Relaxed point defects in Ag2AlInTe4 (I-4)

Each is one defect in a periodic cell, named by the atoms that it adds and removes. Nearby atoms may have rearranged, and its site needn't be the most stable one. Unless it was free, the lattice is the bulk crystal's, which may come from another functional.

One interstitial H atom (Ag12Al6HIn6Te24, charge +1), loosely relaxed in r2SCAN:
49
Lattice="-9.6735 3.2245 -6.2295 -3.2245 9.6735 6.2295 3.2245 9.6735 -6.2295" pbc="T T T"
Ag -6.453 9.654 -9.389
In -3.133 12.773 -9.252
Ag -6.835 16.424 -9.056
Te -8.007 8.016 -7.759
Te -4.948 11.305 -7.731
Te -8.025 14.374 -7.73
Al -6.372 6.54 -6.361
Ag -9.65 9.724 -6.272
Ag -3.214 9.667 -6.245
Al -6.434 12.893 -6.243
Te -7.851 4.718 -4.963
Te 1.531 7.947 -4.771
Te -4.89 7.977 -4.757
Te -8.006 11.383 -4.769
Te -1.565 11.378 -4.773
Te -4.888 14.431 -4.78
Te -8.012 17.809 -4.791
H -8.703 5.81 -3.902
Ag -3.21 6.432 -3.155
In -0.045 9.638 -3.18
In -6.452 9.696 -3.164
Ag -9.693 12.91 -3.158
In -6.434 16.137 -3.171
Ag -3.236 12.906 -3.141
Te -1.713 1.685 -1.543
Te -4.74 4.791 -1.507
Te -8.114 8.132 -1.495
Te -1.721 8.113 -1.525
Te -11.201 11.224 -1.536
Te -4.763 11.234 -1.53
Te -8.136 14.571 -1.55
Te -1.695 14.566 -1.534
Te -4.763 17.677 -1.518
Ag 0 12.898 -0.052
Al -3.235 16.108 -0.056
Ag -0.116 19.273 -0.105
Al -3.232 3.209 -0.029
Ag -6.429 6.436 -0.004
Al -9.694 9.672 -0.032
Al -3.235 9.683 -0.049
Ag -6.435 12.911 -0.047
Te -1.699 4.817 1.399
Te -4.794 8.171 1.445
Te -8.108 11.202 1.427
Te -1.671 11.205 1.432
Te -4.78 14.589 1.439
In -3.264 6.478 3.073
Ag -6.47 9.669 3.09
In -3.226 12.888 3.051

One interstitial H atom (Ag12Al6HIn6Te24, charge -1), loosely relaxed in r2SCAN:
49
Lattice="-9.6735 3.2245 -6.2295 -3.2245 9.6735 6.2295 3.2245 9.6735 -6.2295" pbc="T T T"
Ag -6.379 9.707 -9.433
Ag -6.471 16.032 -9.318
Te -8.014 8.106 -7.847
Te -4.881 11.315 -7.719
Te -7.999 14.398 -7.681
Ag -3.05 9.702 -6.307
Al -6.429 12.857 -6.225
Ag -3.224 16.074 -6.198
Al -6.425 19.302 -6.24
Al -6.869 7.005 -5.712
Te -4.602 7.96 -4.766
Te 1.556 7.973 -4.802
Te -7.964 17.77 -4.76
Te -8.034 4.823 -4.727
H -7.686 7.987 -4.714
Te -7.993 11.357 -4.747
Te -1.505 11.403 -4.732
Te -4.909 14.397 -4.721
In -6.485 9.438 -3.305
In -6.414 3.193 -3.129
Ag -3.086 6.311 -3.106
In 0.018 9.647 -3.137
Ag -3.293 12.819 -3.06
Ag -9.506 12.965 -3.022
In -6.535 16.005 -3.035
Te -4.697 17.624 -1.583
Te -1.664 1.669 -1.524
Te -4.73 4.756 -1.488
Te -8.147 8.046 -1.474
Te -1.72 8.151 -1.518
Te -11.135 11.188 -1.539
Te -4.887 11.151 -1.526
Te -1.676 14.53 -1.524
Te -8.334 14.787 -1.332
Ag -6.595 12.962 -0.189
Ag -0.002 6.5 -0.071
Al -3.266 9.713 -0.054
Al -3.171 3.223 -0.012
Ag -0.026 12.87 0.032
Al -3.213 16.092 -0.047
Te -8.097 11.19 1.449
Te -4.755 14.498 1.38
Te -1.605 4.743 1.464
Te -4.738 8.108 1.455
Te -1.651 11.123 1.497
In -3.183 6.414 3.089
Ag -6.401 9.668 3.054
In -3.178 12.882 3.064
Ag -3.189 9.613 6.141

One interstitial H atom (Ag12Al6HIn6Te24, charge -3), loosely relaxed in r2SCAN:
49
Lattice="-9.6735 3.2245 -6.2295 -3.2245 9.6735 6.2295 3.2245 9.6735 -6.2295" pbc="T T T"
Ag -6.258 9.809 -9.475
Ag -6.454 15.887 -9.086
Te -7.984 8.204 -7.958
Te -4.882 11.354 -7.653
Te -8.072 14.348 -7.552
Ag -3.158 9.703 -6.191
Al -6.436 12.796 -6.164
Al -7.134 7.198 -5.677
Te -8.248 5.015 -4.877
Te -4.738 7.876 -4.756
Te 1.546 7.988 -4.798
Te -4.896 14.42 -4.752
Te -7.886 17.793 -4.758
H -7.834 8.234 -4.699
Te -8.049 11.386 -4.668
Te -1.445 11.393 -4.74
In -6.412 3.199 -3.42
In -6.489 9.476 -3.26
In 0.006 9.633 -3.101
Ag -3.182 12.91 -3.127
Ag -3.174 6.288 -3.041
Ag -9.607 12.959 -2.951
In -6.525 15.969 -3.037
Ag -3.246 19.195 -3.048
Te -1.691 1.601 -1.596
Te -4.804 11.231 -1.645
Te -8.082 7.971 -1.477
Te -1.782 8.159 -1.505
Te -11.122 11.099 -1.506
Te -1.669 14.593 -1.502
Te -4.777 17.587 -1.464
Te -4.682 4.659 -1.413
Te -8.326 14.771 -1.354
Ag -6.574 12.946 -0.255
Ag 0 6.54 -0.094
Al -3.321 9.775 -0.061
Al -3.056 3.206 -0.013
Ag -6.311 6.387 0.034
Al -9.529 9.615 -0.04
Al -3.222 16.05 -0.004
Ag -0.06 12.968 0.092
Te -1.304 4.513 1.402
Te -7.846 11.01 1.351
Te -4.812 14.506 1.418
Te -4.771 8.222 1.452
Te -1.675 11.155 1.504
In -3.083 6.305 2.836
In -3.216 12.896 3.095
Ag -3.193 9.577 6.062

One interstitial H atom (Ag12Al6HIn6Te24, charge -2, atomic moments summing to 0.6 μB), loosely relaxed in r2SCAN:
49
Lattice="-9.6735 3.2245 -6.2295 -3.2245 9.6735 6.2295 3.2245 9.6735 -6.2295" pbc="T T T"
Ag -6.332 9.721 -9.458
Ag -6.455 15.97 -9.277
Te -8.014 8.141 -7.897
Te -4.925 11.295 -7.673
Te -8.013 14.392 -7.64
Ag -3.127 9.679 -6.256
Al -6.442 12.827 -6.201
Ag -3.168 16.084 -6.19
Al -7.072 7.126 -5.648
Te -8.08 4.875 -4.799
Te -4.71 7.912 -4.77
Te 1.557 7.97 -4.8
Te -1.48 11.381 -4.754
Te -7.922 17.766 -4.761
H -7.825 8.129 -4.676
Te -8.027 11.364 -4.723
Te -4.885 14.391 -4.748
In -6.479 9.483 -3.26
In -6.386 3.19 -3.169
Ag -3.118 6.32 -3.12
In 0.032 9.652 -3.126
Ag -3.228 12.843 -3.106
Ag -9.516 12.957 -3.001
In -6.509 15.966 -3.046
Te -4.824 11.181 -1.567
Te -1.69 1.642 -1.545
Te -8.12 8.001 -1.484
Te -1.737 8.154 -1.538
Te -11.116 11.168 -1.514
Te -1.681 14.543 -1.51
Te -4.726 17.617 -1.547
Te -4.657 4.773 -1.426
Te -8.306 14.774 -1.361
Ag -6.573 12.946 -0.238
Ag -0.016 6.508 -0.089
Al -3.261 9.723 -0.056
Al -3.122 3.229 0
Al -9.593 9.606 -0.029
Al -3.223 16.085 -0.035
Ag -0.036 12.903 0.059
Te -8.004 11.12 1.378
Te -4.776 14.496 1.38
Te -1.522 4.693 1.476
Te -4.726 8.147 1.462
Te -1.648 11.128 1.503
In -3.148 6.397 3.051
Ag -6.432 9.621 3.072
In -3.203 12.873 3.074
Ag -3.204 9.608 6.114

One interstitial H atom (Ag12Al6HIn6Te24, atomic moments summing to 0.6 μB), loosely relaxed in r2SCAN:
49
Lattice="-9.6735 3.2245 -6.2295 -3.2245 9.6735 6.2295 3.2245 9.6735 -6.2295" pbc="T T T"
Ag -6.405 9.709 -9.393
Ag -6.653 16.252 -9.232
Te -7.968 8.031 -7.798
Te -4.898 11.311 -7.703
Te -7.992 14.402 -7.704
Al -6.455 6.491 -6.303
Ag -9.634 9.674 -6.263
Ag -3.202 9.654 -6.205
Al -6.426 12.855 -6.237
Ag -9.666 16.119 -6.224
Ag -3.179 16.064 -6.217
Te -8.058 4.985 -4.791
H -9.263 6.363 -4.84
Te -4.89 7.945 -4.758
Te 1.56 7.979 -4.774
Te -1.531 11.366 -4.751
Te -4.893 14.408 -4.752
Te -7.979 17.806 -4.764
Te -8.004 11.359 -4.743
In -6.415 3.149 -3.188
Ag -3.236 6.4 -3.112
In -6.442 9.649 -3.144
In -0.007 9.644 -3.135
Ag -9.69 12.885 -3.119
Ag -3.209 12.897 -3.127
In -6.446 16.103 -3.127
Ag -3.227 19.313 -3.093
Te -1.699 1.668 -1.512
Te -4.751 4.729 -1.498
Te -8.104 8.066 -1.506
Te -1.705 8.095 -1.508
Te -11.183 11.201 -1.477
Te -4.739 11.211 -1.53
Te -8.157 14.559 -1.497
Te -1.684 14.561 -1.497
Te -4.757 17.651 -1.484
Al -3.219 3.218 -0.021
Al -9.63 9.63 -0.029
Al -3.226 9.662 -0.03
Ag -6.431 12.879 -0.033
Al -3.217 16.103 -0.016
Te -1.724 4.833 1.445
Te -8.035 11.112 1.426
Te -4.798 8.163 1.464
Te -1.671 11.186 1.465
Te -4.781 14.582 1.459
In -3.261 6.494 3.109
In -3.229 12.885 3.082
Ag -3.222 9.669 6.19
